Relaxed structures from a DFT study of Cl at the Σ9 (221)[1-10] symmetric tilt grain boundary in fcc Cu

They can include metastable forms and reference structures, such as a clean host or a free molecule. Learned potentials proposed many of the starting structures, and made any amorphous part.

A periodic cell (ClCu159), relaxed in r2SCAN with the first 24 atoms held:
160
Lattice="5.0567 7.5851 0 -5.0567 7.5851 0 0 0 24.3459" pbc="T T T"
Cu 0 0.867 0.545
Cu -2.528 8.452 0.545
Cu 0 8.452 0.545
Cu 2.528 8.452 0.545
Cu -1.264 2.915 1.049
Cu 1.264 2.915 1.049
Cu -1.264 10.5 1.049
Cu 1.264 10.5 1.049
Cu -2.529 5.087 1.557
Cu 0 5.087 1.557
Cu 2.529 5.087 1.557
Cu 0 12.672 1.557
Cu -3.793 8.88 22.789
Cu -1.264 8.88 22.789
Cu 1.264 8.88 22.789
Cu 3.793 8.88 22.789
Cu -2.529 6.708 23.297
Cu 0 6.707 23.297
Cu 2.529 6.708 23.297
Cu 0 14.293 23.297
Cu -1.264 4.66 23.801
Cu 1.264 4.66 23.801
Cu -1.264 12.245 23.801
Cu 1.264 12.245 23.801
Cu -3.789 7.137 2.211
Cu -1.262 7.136 2.211
Cu 1.267 7.14 2.208
Cu 3.796 7.139 2.207
Cu 0.008 1.666 2.852
Cu -2.522 9.252 2.853
Cu 0.005 9.251 2.853
Cu 2.534 9.254 2.852
Cu -1.258 3.8 3.378
Cu 1.272 3.798 3.379
Cu -1.259 11.383 3.379
Cu 1.272 11.386 3.378
Cu -2.52 5.892 3.984
Cu 0.006 5.89 3.977
Cu 2.537 5.884 3.96
Cu 0.01 13.475 3.976
Cu -3.779 7.979 4.612
Cu -1.257 7.979 4.613
Cu 1.268 7.979 4.604
Cu 3.809 7.979 4.602
Cu 0.024 2.53 5.169
Cu -2.518 10.1 5.186
Cu -0.001 10.117 5.17
Cu 2.541 10.11 5.178
Cu -1.253 4.631 5.762
Cu 1.274 4.625 5.762
Cu -1.248 12.21 5.763
Cu 1.279 12.215 5.763
Cu 2.545 6.687 6.311
Cu -2.512 6.711 6.393
Cu 0.005 6.712 6.389
Cu 0.026 14.297 6.387
Cu 1.239 8.867 6.921
Cu 3.853 8.867 6.92
Cu -3.771 8.815 6.979
Cu -1.254 8.816 6.981
Cu 0.011 3.356 7.543
Cu -2.513 10.939 7.542
Cu 0.021 10.94 7.543
Cu 2.546 10.966 7.548
Cu 1.255 5.399 8.165
Cu -1.248 5.459 8.182
Cu -1.217 12.985 8.164
Cu 1.287 13.043 8.181
Cl 2.544 7.578 8.739
Cu -4.976 7.532 8.812
Cu -2.509 7.54 8.799
Cu -0.043 7.534 8.815
Cu 1.284 2.087 9.318
Cu -1.216 2.153 9.347
Cu -1.245 9.674 9.319
Cu 1.255 9.739 9.348
Cu 2.551 4.189 9.945
Cu -2.505 4.226 9.96
Cu 0.027 4.22 9.954
Cu 0.019 11.807 9.955
Cu -3.768 6.268 10.649
Cu -1.243 6.269 10.651
Cu 1.259 6.175 10.758
Cu 3.839 6.176 10.757
Cu 0.024 0.867 11.149
Cu -2.502 8.453 11.133
Cu 0.032 8.452 11.153
Cu 2.556 8.494 11.323
Cu 1.294 2.915 11.64
Cu -1.24 10.501 11.64
Cu -1.226 2.945 11.65
Cu 1.282 10.53 11.651
Cu -2.512 6.73 12.745
Cu 0.005 6.736 12.765
Cu 2.544 6.688 12.784
Cu 0.028 14.325 12.764
Cu -1.251 4.68 13.248
Cu 1.269 4.659 13.242
Cu -1.236 12.246 13.242
Cu 1.283 12.265 13.249
Cu -2.508 10.082 13.746
Cu 2.549 10.089 13.749
Cu 0.02 2.499 13.752
Cu 0.02 10.086 13.752
Cu -3.774 8.036 14.423
Cu -1.249 8.035 14.422
Cu 1.284 8.035 14.422
Cu 3.806 8.034 14.423
Cu -2.514 5.915 15.058
Cu 0.016 5.911 15.059
Cu 2.542 5.898 15.069
Cu 0.011 13.496 15.058
Cu -1.251 3.776 15.577
Cu 1.278 3.772 15.579
Cu -1.252 11.357 15.578
Cu 1.28 11.362 15.577
Cu 0.013 1.686 16.186
Cu -2.515 9.271 16.186
Cu 0.015 9.271 16.184
Cu 2.542 9.273 16.186
Cu -3.782 7.178 16.814
Cu -1.253 7.178 16.815
Cu 1.275 7.178 16.816
Cu 3.802 7.177 16.816
Cu -2.518 5.049 17.381
Cu 0.011 5.049 17.38
Cu 2.538 5.048 17.389
Cu 0.009 12.633 17.38
Cu -1.254 2.942 17.964
Cu 1.274 2.941 17.965
Cu -1.254 10.526 17.963
Cu 1.275 10.528 17.963
Cu 0.007 0.855 18.587
Cu -2.521 8.439 18.588
Cu 0.008 8.44 18.587
Cu 2.536 8.439 18.588
Cu -3.785 6.329 19.166
Cu -1.256 6.33 19.166
Cu 1.271 6.33 19.169
Cu 3.801 6.33 19.17
Cu -2.521 4.202 19.736
Cu 0.007 4.202 19.736
Cu 2.535 4.201 19.74
Cu 0.007 11.787 19.737
Cu -1.259 2.11 20.367
Cu 1.268 2.11 20.367
Cu -1.26 9.696 20.367
Cu 1.27 9.696 20.366
Cu 0.005 0.018 20.968
Cu -2.524 7.603 20.968
Cu 0.004 7.604 20.969
Cu 2.533 7.603 20.969
Cu -1.26 5.467 21.492
Cu 1.267 5.468 21.494
Cu -1.261 13.053 21.494
Cu 1.268 13.053 21.492
Cu 0.002 3.349 22.137
Cu -2.527 10.933 22.138
Cu 0.002 10.934 22.136
Cu 2.53 10.935 22.135

A periodic cell (ClCu159), relaxed in r2SCAN with the first 24 atoms held:
160
Lattice="5.0567 7.5851 0 -5.0567 7.5851 0 0 0 24.3459" pbc="T T T"
Cu 0 0.867 0.545
Cu -2.528 8.452 0.545
Cu 0 8.452 0.545
Cu 2.528 8.452 0.545
Cu -1.264 2.915 1.049
Cu 1.264 2.915 1.049
Cu -1.264 10.5 1.049
Cu 1.264 10.5 1.049
Cu -2.529 5.087 1.557
Cu 0 5.087 1.557
Cu 2.529 5.087 1.557
Cu 0 12.672 1.557
Cu -3.793 8.88 22.789
Cu -1.264 8.88 22.789
Cu 1.264 8.88 22.789
Cu 3.793 8.88 22.789
Cu -2.529 6.708 23.297
Cu 0 6.707 23.297
Cu 2.529 6.708 23.297
Cu 0 14.293 23.297
Cu -1.264 4.66 23.801
Cu 1.264 4.66 23.801
Cu -1.264 12.245 23.801
Cu 1.264 12.245 23.801
Cu -3.79 7.144 2.204
Cu -1.262 7.145 2.202
Cu 1.267 7.142 2.203
Cu 3.795 7.141 2.205
Cu 0.005 1.68 2.845
Cu 2.536 9.265 2.845
Cu -2.522 9.269 2.852
Cu 0.006 9.268 2.852
Cu -1.258 3.817 3.369
Cu 1.273 3.816 3.376
Cu -1.258 11.402 3.385
Cu 1.268 11.401 3.375
Cu -2.521 5.911 3.968
Cu 0.006 5.911 3.968
Cu 2.538 5.91 3.977
Cu 0.006 13.495 3.978
Cu -3.786 8.007 4.597
Cu -1.255 8.007 4.59
Cu 1.278 8.007 4.596
Cu 3.804 8.005 4.596
Cu 0.014 2.549 5.165
Cu -2.517 10.137 5.186
Cu 0.012 10.136 5.186
Cu 2.539 10.134 5.165
Cu -1.252 4.652 5.744
Cu 1.278 4.663 5.748
Cu 1.275 12.247 5.749
Cu -1.251 12.241 5.772
Cu 0.016 6.752 6.349
Cu -2.514 6.752 6.351
Cu 2.549 6.757 6.372
Cu 0.01 14.343 6.372
Cu -1.248 8.871 6.948
Cu 3.81 8.865 6.939
Cu -3.774 8.875 6.96
Cu 1.278 8.874 6.958
Cu 0.024 3.405 7.514
Cu 2.538 10.989 7.514
Cu -2.502 10.985 7.556
Cu 0.008 10.983 7.557
Cu -1.245 5.497 8.12
Cu 1.303 5.495 8.142
Cu 1.263 13.08 8.142
Cu -1.244 13.086 8.162
Cu -2.568 7.546 8.684
Cu 0.081 7.546 8.683
Cu 0.006 0.026 8.755
Cu 2.563 7.609 8.753
Cu -1.244 2.172 9.265
Cu 1.264 2.173 9.306
Cu 1.307 9.757 9.306
Cu -2.516 4.298 9.894
Cu 0.032 4.296 9.893
Cu 2.558 4.308 9.941
Cu 0.017 11.892 9.942
Cl -1.244 8.878 10.13
Cu -1.239 6.28 10.543
Cu 3.818 6.337 10.611
Cu -3.758 6.39 10.579
Cu 1.28 6.386 10.577
Cu -0.018 0.938 11.072
Cu 2.593 8.521 11.072
Cu -1.239 2.99 11.577
Cu 1.245 3.083 11.602
Cu 1.335 10.664 11.6
Cu -1.24 10.607 11.68
Cu -2.9 8.509 12.079
Cu 0.408 8.511 12.068
Cu -2.452 6.346 12.684
Cu -0.028 6.348 12.684
Cu 2.493 6.747 12.695
Cu 0.082 14.333 12.696
Cu -1.24 12.329 13.248
Cu -1.238 4.432 13.401
Cu 1.352 4.587 13.372
Cu 1.227 12.17 13.37
Cu 0.059 2.341 13.68
Cu 2.52 9.931 13.683
Cu -2.476 10.12 13.829
Cu -0.002 10.119 13.828
Cu -1.243 7.949 14.247
Cu -3.705 7.936 14.41
Cu 1.219 7.939 14.405
Cu 3.814 7.944 14.42
Cu -2.492 5.831 15.085
Cu 0.004 5.834 15.085
Cu 2.541 5.893 15.075
Cu 0.027 13.476 15.075
Cu -1.246 3.657 15.641
Cu 1.268 3.715 15.637
Cu 1.298 11.3 15.639
Cu -1.245 11.366 15.616
Cu 0.033 1.601 16.17
Cu -2.491 9.218 16.175
Cu -0.004 9.217 16.174
Cu 2.531 9.186 16.17
Cu -3.764 7.131 16.82
Cu -1.25 7.142 16.789
Cu 1.265 7.132 16.819
Cu 3.808 7.131 16.834
Cu -2.506 5.007 17.41
Cu 0.005 5.008 17.408
Cu 2.536 5.019 17.405
Cu 0.021 12.604 17.405
Cu -1.252 2.878 17.977
Cu 1.276 2.892 17.975
Cu -1.251 10.493 17.97
Cu 1.278 10.476 17.975
Cu 0.015 0.813 18.595
Cu -2.514 8.405 18.586
Cu 0.007 8.405 18.586
Cu 2.536 8.397 18.595
Cu -3.778 6.303 19.178
Cu -1.254 6.309 19.171
Cu 1.271 6.303 19.177
Cu 3.804 6.299 19.181
Cu -2.518 4.172 19.746
Cu 0.007 4.172 19.745
Cu 2.537 4.174 19.745
Cu 0.01 11.76 19.746
Cu -1.258 2.085 20.375
Cu 1.272 2.088 20.372
Cu -1.258 9.674 20.368
Cu 1.269 9.672 20.372
Cu -5.05 7.584 20.974
Cu -2.522 7.589 20.972
Cu 0.005 7.588 20.972
Cu 2.533 7.585 20.974
Cu -1.26 5.455 21.493
Cu 1.268 5.453 21.495
Cu -1.26 13.038 21.497
Cu 1.27 13.039 21.495
Cu 0.002 3.341 22.142
Cu -2.525 10.926 22.14
Cu 0.002 10.926 22.14
Cu 2.53 10.926 22.141

A slab (ClCu160), relaxed in r2SCAN with the first 24 atoms held:
161
Lattice="5.0567 7.5851 0 -5.0567 7.5851 0 0 0 36.21" pbc="T T F"
Cu -3.795 8.882 16.549
Cu -1.267 8.882 16.549
Cu 1.262 8.882 16.549
Cu 3.79 8.882 16.549
Cu -2.531 6.708 17.066
Cu -0.002 6.707 17.066
Cu 2.526 6.708 17.066
Cu -0.002 14.293 17.066
Cu -1.267 4.665 17.564
Cu 1.262 4.665 17.564
Cu -1.267 12.25 17.564
Cu 1.262 12.25 17.564
Cu -0.002 0.872 18.65
Cu -2.531 8.457 18.65
Cu -0.002 8.457 18.65
Cu 2.526 8.457 18.65
Cu -1.267 2.915 19.148
Cu 1.262 2.915 19.148
Cu -1.267 10.5 19.148
Cu 1.262 10.5 19.148
Cu -2.531 5.089 19.665
Cu -0.002 5.089 19.665
Cu 2.526 5.089 19.665
Cu -0.002 12.674 19.665
Cl -3.789 6.863 4.565
Cu -2.49 6.729 6.383
Cu -0.031 14.313 6.384
Cu 0.02 6.694 6.495
Cu 2.515 6.693 6.495
Cu -1.252 4.626 7.012
Cu 1.267 4.613 6.998
Cu -1.27 12.211 7.012
Cu 1.268 12.194 7.018
Cu -0.002 10.119 7.55
Cu 0.003 2.535 7.559
Cu -2.525 10.12 7.56
Cu 2.537 10.12 7.55
Cu -3.789 8.043 8.129
Cu -1.265 8.037 8.107
Cu 3.801 8.037 8.106
Cu 1.268 8.056 8.122
Cu -2.521 5.936 8.732
Cu -0.001 13.521 8.733
Cu 0.006 5.913 8.78
Cu 2.53 5.913 8.78
Cu -1.264 3.783 9.347
Cu 1.267 3.779 9.345
Cu -1.258 11.368 9.347
Cu 1.267 11.378 9.336
Cu 0.002 1.671 9.932
Cu -2.523 9.256 9.932
Cu 0.001 9.257 9.93
Cu 2.534 9.257 9.93
Cu -3.79 7.164 10.535
Cu -1.261 7.17 10.542
Cu 1.267 7.173 10.537
Cu 3.794 7.17 10.542
Cu -2.526 5.059 11.111
Cu 0 5.054 11.122
Cu 2.532 5.054 11.122
Cu 0.001 12.644 11.111
Cu -1.263 2.939 11.714
Cu 1.266 2.938 11.715
Cu -1.262 10.524 11.714
Cu 1.266 10.527 11.704
Cu 0.001 0.845 12.329
Cu -2.528 8.43 12.329
Cu 0.003 8.432 12.332
Cu 2.528 8.432 12.332
Cu -3.791 6.328 12.911
Cu -1.263 6.328 12.915
Cu 1.266 6.328 12.911
Cu 3.794 6.328 12.915
Cu -2.528 4.203 13.482
Cu 0 4.203 13.485
Cu 2.53 4.203 13.486
Cu 0.001 11.789 13.482
Cu -1.264 2.108 14.117
Cu 1.264 2.107 14.119
Cu -1.264 9.693 14.117
Cu 1.264 9.695 14.117
Cu -0.001 0.017 14.722
Cu -2.529 7.602 14.721
Cu 0 7.602 14.722
Cu 2.527 7.602 14.722
Cu -1.265 5.469 15.248
Cu 1.263 5.471 15.246
Cu -1.265 13.055 15.248
Cu 1.264 13.055 15.246
Cu -0.001 3.353 15.887
Cu -2.529 10.938 15.887
Cu -0.001 10.938 15.888
Cu 2.527 10.939 15.887
Cu -3.793 7.145 20.325
Cu -1.265 7.145 20.324
Cu 1.264 7.145 20.324
Cu 3.792 7.145 20.324
Cu -0.001 1.678 20.968
Cu -2.529 9.263 20.968
Cu -0.001 9.264 20.967
Cu 2.527 9.264 20.967
Cu -1.265 3.81 21.493
Cu 1.264 3.81 21.493
Cu -1.265 11.396 21.493
Cu 1.264 11.396 21.493
Cu -2.528 5.902 22.097
Cu 0 5.902 22.097
Cu 2.529 5.902 22.097
Cu 0 13.487 22.097
Cu -3.792 7.996 22.728
Cu -1.264 7.996 22.727
Cu 1.264 7.996 22.727
Cu 3.793 7.996 22.727
Cu 0.001 2.538 23.303
Cu -2.527 10.123 23.303
Cu 0.001 10.123 23.302
Cu 2.529 10.123 23.303
Cu -1.263 4.642 23.885
Cu 1.265 4.642 23.884
Cu -1.263 12.227 23.884
Cu 1.265 12.227 23.884
Cu -2.527 6.734 24.503
Cu 0.001 6.734 24.503
Cu 2.53 6.734 24.503
Cu 0.001 14.319 24.503
Cu -3.791 8.849 25.093
Cu -1.263 8.849 25.092
Cu 1.265 8.849 25.093
Cu 3.794 8.849 25.093
Cu 0.002 3.384 25.677
Cu -2.526 10.969 25.677
Cu 0.003 10.969 25.677
Cu 2.53 10.969 25.678
Cu -1.261 5.47 26.287
Cu 1.268 5.47 26.287
Cu -1.261 13.055 26.287
Cu 1.268 13.055 26.287
Cu -2.525 7.578 26.876
Cu 0.003 7.578 26.876
Cu 2.532 7.578 26.876
Cu 0.003 15.164 26.876
Cu -1.261 2.127 27.44
Cu 1.268 2.127 27.44
Cu -1.261 9.712 27.439
Cu 1.268 9.712 27.44
Cu -2.525 4.264 28.107
Cu 0.003 4.264 28.107
Cu 2.532 4.264 28.107
Cu 0.003 11.85 28.107
Cu -3.789 6.338 28.67
Cu -1.261 6.338 28.67
Cu 1.267 6.338 28.669
Cu 3.796 6.338 28.67
Cu 0.003 0.839 29.223
Cu -2.526 8.424 29.223
Cu 0.003 8.424 29.222
Cu 2.531 8.424 29.223
Cu -1.261 2.91 29.734
Cu 1.267 2.91 29.734
Cu -1.261 10.495 29.733
Cu 1.267 10.496 29.734

A slab (ClCu160), relaxed in r2SCAN with the first 24 atoms held:
161
Lattice="5.0567 7.5851 0 -5.0567 7.5851 0 0 0 36.21" pbc="T T F"
Cu -3.795 8.882 16.549
Cu -1.267 8.882 16.549
Cu 1.262 8.882 16.549
Cu 3.79 8.882 16.549
Cu -2.531 6.708 17.066
Cu -0.002 6.707 17.066
Cu 2.526 6.708 17.066
Cu -0.002 14.293 17.066
Cu -1.267 4.665 17.564
Cu 1.262 4.665 17.564
Cu -1.267 12.25 17.564
Cu 1.262 12.25 17.564
Cu -0.002 0.872 18.65
Cu -2.531 8.457 18.65
Cu -0.002 8.457 18.65
Cu 2.526 8.457 18.65
Cu -1.267 2.915 19.148
Cu 1.262 2.915 19.148
Cu -1.267 10.5 19.148
Cu 1.262 10.5 19.148
Cu -2.531 5.089 19.665
Cu -0.002 5.089 19.665
Cu 2.526 5.089 19.665
Cu -0.002 12.674 19.665
Cl 1.267 6.838 4.563
Cu -0.032 6.727 6.384
Cu 2.566 6.728 6.383
Cu -2.542 6.693 6.494
Cu 0.019 14.278 6.495
Cu -1.271 4.624 7.012
Cu 1.267 4.607 7.018
Cu -1.252 12.21 7.012
Cu 1.267 12.197 6.998
Cu -0.003 2.533 7.55
Cu -2.52 10.119 7.55
Cu 0.002 10.119 7.559
Cu 2.531 10.119 7.559
Cu -1.257 8.037 8.106
Cu 1.267 8.042 8.128
Cu 3.79 8.037 8.106
Cu -3.79 8.056 8.122
Cu -0.001 5.935 8.733
Cu 2.535 5.936 8.732
Cu -2.528 5.913 8.78
Cu 0.005 13.498 8.78
Cu -1.259 3.782 9.347
Cu 1.267 3.792 9.336
Cu -1.264 11.368 9.347
Cu 1.267 11.364 9.345
Cu 0 1.671 9.93
Cu -2.523 9.256 9.93
Cu 0.001 9.256 9.932
Cu 2.533 9.256 9.932
Cu -3.791 7.172 10.537
Cu -1.263 7.169 10.542
Cu 1.266 7.164 10.535
Cu 3.795 7.169 10.542
Cu -2.526 5.053 11.122
Cu 0 5.059 11.111
Cu 2.53 5.059 11.111
Cu -0.001 12.638 11.122
Cu -1.263 2.938 11.714
Cu 1.265 2.942 11.703
Cu -1.264 10.524 11.713
Cu 1.265 10.523 11.715
Cu 0.002 0.847 12.332
Cu -2.53 8.432 12.332
Cu 0.001 8.43 12.329
Cu 2.528 8.43 12.329
Cu -3.792 6.328 12.911
Cu -1.263 6.328 12.915
Cu 1.265 6.327 12.911
Cu 3.793 6.328 12.915
Cu -2.528 4.203 13.486
Cu 0.001 4.203 13.482
Cu 2.528 4.203 13.481
Cu 0 11.788 13.485
Cu -1.264 2.107 14.117
Cu 1.264 2.11 14.117
Cu -1.265 9.693 14.117
Cu 1.264 9.692 14.119
Cu 0 0.017 14.722
Cu -2.53 7.602 14.722
Cu -0.001 7.602 14.722
Cu 2.528 7.602 14.721
Cu -1.265 5.469 15.248
Cu 1.263 5.47 15.246
Cu -1.265 13.054 15.248
Cu 1.263 13.056 15.246
Cu -0.001 3.353 15.888
Cu -2.529 10.939 15.887
Cu -0.001 10.938 15.887
Cu 2.528 10.938 15.887
Cu -3.793 7.145 20.324
Cu -1.265 7.145 20.324
Cu 1.264 7.145 20.325
Cu 3.792 7.145 20.324
Cu -0.001 1.678 20.967
Cu -2.529 9.264 20.967
Cu -0.001 9.264 20.968
Cu 2.528 9.263 20.968
Cu -1.265 3.81 21.493
Cu 1.264 3.81 21.493
Cu -1.265 11.396 21.493
Cu 1.264 11.396 21.493
Cu -2.528 5.902 22.097
Cu 0 5.902 22.097
Cu 2.529 5.902 22.097
Cu 0 13.487 22.097
Cu -3.792 7.996 22.727
Cu -1.264 7.996 22.727
Cu 1.265 7.996 22.728
Cu 3.793 7.996 22.727
Cu 0.001 2.538 23.302
Cu -2.527 10.123 23.303
Cu 0.001 10.123 23.303
Cu 2.529 10.123 23.303
Cu -1.263 4.641 23.884
Cu 1.265 4.642 23.884
Cu -1.263 12.227 23.885
Cu 1.265 12.227 23.884
Cu -2.527 6.734 24.503
Cu 0.001 6.734 24.503
Cu 2.53 6.734 24.503
Cu 0.001 14.319 24.503
Cu -3.791 8.849 25.093
Cu -1.263 8.849 25.093
Cu 1.265 8.849 25.093
Cu 3.794 8.849 25.092
Cu 0.002 3.383 25.677
Cu -2.526 10.969 25.678
Cu 0.002 10.969 25.677
Cu 2.53 10.969 25.677
Cu -1.261 5.47 26.287
Cu 1.268 5.47 26.287
Cu -1.261 13.055 26.287
Cu 1.268 13.055 26.287
Cu -2.525 7.578 26.876
Cu 0.003 7.579 26.876
Cu 2.531 7.578 26.876
Cu 0.003 15.163 26.876
Cu -1.261 2.127 27.439
Cu 1.268 2.127 27.44
Cu -1.261 9.713 27.44
Cu 1.268 9.713 27.44
Cu -2.525 4.264 28.107
Cu 0.003 4.264 28.107
Cu 2.532 4.264 28.107
Cu 0.003 11.849 28.107
Cu -3.789 6.338 28.669
Cu -1.261 6.338 28.67
Cu 1.267 6.338 28.67
Cu 3.796 6.338 28.67
Cu 0.003 0.839 29.223
Cu -2.526 8.424 29.223
Cu 0.003 8.424 29.223
Cu 2.531 8.424 29.223
Cu -1.261 2.91 29.733
Cu 1.267 2.91 29.734
Cu -1.261 10.495 29.734
Cu 1.267 10.495 29.734

A slab (ClCu160), relaxed in r2SCAN with the first 24 atoms held:
161
Lattice="5.0567 7.5851 0 -5.0567 7.5851 0 0 0 36.21" pbc="T T F"
Cu -3.795 8.882 16.549
Cu -1.267 8.882 16.549
Cu 1.262 8.882 16.549
Cu 3.79 8.882 16.549
Cu -2.531 6.708 17.066
Cu -0.002 6.707 17.066
Cu 2.526 6.708 17.066
Cu -0.002 14.293 17.066
Cu -1.267 4.665 17.564
Cu 1.262 4.665 17.564
Cu -1.267 12.25 17.564
Cu 1.262 12.25 17.564
Cu -0.002 0.872 18.65
Cu -2.531 8.457 18.65
Cu -0.002 8.457 18.65
Cu 2.526 8.457 18.65
Cu -1.267 2.915 19.148
Cu 1.262 2.915 19.148
Cu -1.267 10.5 19.148
Cu 1.262 10.5 19.148
Cu -2.531 5.089 19.665
Cu -0.002 5.089 19.665
Cu 2.526 5.089 19.665
Cu -0.002 12.674 19.665
Cu -2.526 6.7 6.48
Cu 0.003 6.7 6.48
Cu 2.531 6.7 6.481
Cu 0.003 14.286 6.481
Cu -1.261 4.629 6.99
Cu 1.267 4.629 6.991
Cu -1.262 12.215 6.991
Cu 1.267 12.215 6.991
Cu 0.003 2.544 7.545
Cu -2.526 10.129 7.545
Cu 0.003 10.129 7.545
Cu 2.531 10.129 7.545
Cu -3.79 8.055 8.107
Cu -1.261 8.055 8.107
Cu 1.267 8.055 8.107
Cu 3.795 8.055 8.107
Cu -2.525 5.918 8.774
Cu 0.003 5.918 8.774
Cu 2.531 5.918 8.775
Cu 0.003 13.503 8.774
Cu -1.261 3.784 9.338
Cu 1.267 3.784 9.338
Cu -1.262 11.369 9.338
Cu 1.267 11.369 9.338
Cu 0.003 1.676 9.927
Cu -2.525 9.261 9.927
Cu 0.003 9.261 9.927
Cu 2.531 9.261 9.927
Cu -3.791 7.174 10.536
Cu -1.262 7.174 10.536
Cu 1.266 7.175 10.537
Cu 3.795 7.175 10.536
Cu -2.528 5.055 11.121
Cu 0.001 5.055 11.121
Cu 2.529 5.055 11.121
Cu 0.001 12.64 11.121
Cu -1.263 2.94 11.711
Cu 1.265 2.941 11.711
Cu -1.263 10.526 11.711
Cu 1.265 10.525 11.711
Cu 0.001 0.848 12.33
Cu -2.528 8.433 12.33
Cu 0 8.433 12.329
Cu 2.529 8.433 12.329
Cu -3.792 6.33 12.911
Cu -1.264 6.33 12.911
Cu 1.265 6.33 12.911
Cu 3.794 6.33 12.911
Cu -2.528 4.203 13.486
Cu 0 4.203 13.486
Cu 2.529 4.203 13.486
Cu 0 11.788 13.486
Cu -1.264 2.109 14.117
Cu 1.264 2.109 14.117
Cu -1.264 9.694 14.117
Cu 1.264 9.694 14.117
Cu -0.001 0.018 14.721
Cu -2.529 7.603 14.721
Cu -0.001 7.603 14.721
Cu 2.528 7.603 14.721
Cu -1.265 5.471 15.246
Cu 1.263 5.471 15.247
Cu -1.265 13.056 15.246
Cu 1.263 13.056 15.247
Cu -0.001 3.353 15.89
Cu -2.529 10.938 15.889
Cu -0.001 10.938 15.889
Cu 2.527 10.938 15.889
Cu -3.793 7.145 20.326
Cu -1.266 7.145 20.325
Cu 1.264 7.145 20.323
Cu 3.793 7.145 20.324
Cu 0 1.677 20.968
Cu -2.529 9.262 20.968
Cu 0 9.263 20.967
Cu 2.528 9.263 20.967
Cu -1.265 3.808 21.491
Cu 1.264 3.807 21.493
Cu -1.264 11.393 21.492
Cu 1.264 11.395 21.492
Cu -2.529 5.902 22.1
Cu 0 5.9 22.093
Cu 2.529 5.9 22.093
Cu 0.001 13.487 22.1
Cu -3.792 7.994 22.734
Cu -1.265 7.995 22.727
Cu 1.265 7.995 22.725
Cu 3.795 7.995 22.727
Cu 0.002 2.533 23.306
Cu -2.527 10.118 23.305
Cu 0.002 10.121 23.302
Cu 2.53 10.121 23.302
Cu -1.263 4.639 23.878
Cu 1.265 4.638 23.882
Cu -1.262 12.224 23.878
Cu 1.265 12.224 23.885
Cu -2.525 6.737 24.515
Cu 0.001 6.733 24.495
Cu 2.532 6.733 24.495
Cu 0.001 14.322 24.514
Cu -3.791 8.845 25.107
Cu -1.263 8.843 25.097
Cu 1.266 8.844 25.09
Cu 3.795 8.843 25.097
Cu 0.004 3.376 25.676
Cu -2.527 10.961 25.676
Cu -0.004 10.961 25.675
Cu 2.538 10.962 25.674
Cu -1.254 5.467 26.276
Cu 1.268 5.467 26.273
Cu -1.266 13.052 26.276
Cu 1.268 13.056 26.273
Cu -5.052 7.585 26.91
Cu -2.526 7.585 26.91
Cu 0.008 7.568 26.87
Cu 2.528 7.568 26.871
Cu 1.269 9.708 27.423
Cu -1.247 2.112 27.452
Cu 1.268 2.125 27.473
Cu -1.273 9.697 27.453
Cu -2.522 4.263 28.075
Cu 0.013 4.254 28.1
Cu 2.524 4.254 28.099
Cu 0.002 11.848 28.075
Cu -3.788 6.31 28.649
Cu -1.249 6.324 28.66
Cu 1.268 6.322 28.669
Cu 3.787 6.323 28.661
Cu 0.017 8.419 29.209
Cu 2.52 8.419 29.209
Cu -0.023 0.816 29.281
Cu -2.496 8.401 29.281
Cu -1.305 2.947 29.714
Cu -1.215 10.532 29.715
Cu 1.269 10.503 29.713
Cu 1.269 2.996 29.783
Cl -3.786 8.845 31.294
